Trigonal Ra4SbP3H4 from first principles

Ra4SbP3H4 was derived from RaAsH (R3m; itself a constructed crystal) by replacing 75% of the As by P in an ordered pattern, then replacing As by Sb.

How was it computed?
r2SCAN: meta-GGA DFT (our DFT code), gave the structure
HSE06: hybrid DFT (VASP), at the r2SCAN geometry
PBEsol: plane-wave DFT (our DFT code), relaxed for itself
rMS-RPBEl: meta-GGA DFT (VASP), relaxed for itself

Computing times, on virtual CPUs of a shared AMD EPYC server
Method | k-points | One run
r2SCAN (our DFT code) | 4×4×4 | 82 s on 1 CPU
PBEsol (our DFT code) | 4×4×4 | 51 s on 1 CPU
r2SCAN+rVV10 (VASP) | 4×4×4 | not given
rMS-RPBEl (VASP) | 4×4×4 | not given
DD-PBE0 (our DFT code) | 2×2×2 | 69 s on 1 CPU
HSE06 (VASP) | 3×3×3 | not given
One run is the wall time to compute the 12-atom cell from scratch, at fixed geometry with those k-points, plus any analysis of its bands, orbitals and charges, which differs between methods. One run of DD-PBE0 (our DFT code) leaves out the run for its permittivity. Semilocal runs correct the energies, forces and stresses of HSE06 (VASP) for a coarse k-mesh, and a single run's time leaves them out.

Spin-orbit coupling is left out of the properties listed below, though the crystal holds Ra and Sb. The formation energy's elemental references include orthorhombic P. rMS-RPBEl is a regularised meta-GGA “made simple”, meant for molecules on metals. rMS-RPBEl typically makes a semiconductor's gap 0.8 eV too narrow. The HSE06 k-mesh is coarse, which can put its gap about 0.05 eV off.

What does the calculation predict?
Property | r2SCAN | HSE06 | PBEsol | rMS-RPBEl
Band gap (eV) | 1.04 | 1.42 | 0.60 | 1.09
Formation energy (eV/atom) | −0.762 | n/a | −0.609 | −0.613
Volume per atom (Å³) | 28.93 | n/a | 27.35 | 29.44
Bulk modulus (GPa) | n/a | n/a | 30 | n/a
Harmonic-mean electron mass (m_e) | 0.512 | 0.503 | 0.524 | 0.551
Harmonic-mean hole mass (m_e) | 0.33 | 0.31 | 0.26 | 0.34
Shear modulus (GPa) | n/a | n/a | 15 | n/a
Debye temperature from elasticity (K) | n/a | n/a | 181 | n/a

In r2SCAN the gap is direct; the valence edge is mainly P p and Sb p; the conduction edge is mainly Ra d and Sb p.

What is known of its stability?
At 0 K, r2SCAN finds no imaginary vibration at the zone centre.

Where are the atoms?
Trigonal, R3m (No. 160, hexagonal axes), with a = 10.381 Å, c = 11.161 Å
H 9b (0.3316, 0.1658, 0.3049), 3a (0, 0, 0.6592)
P 9b (0.3321, 0.1661, 0.1756)
Sb 3a (0, 0, 0.5035)
Ra 9b (0.5010, 0.0020, 0.0040), 3a (0, 0, 0.0042)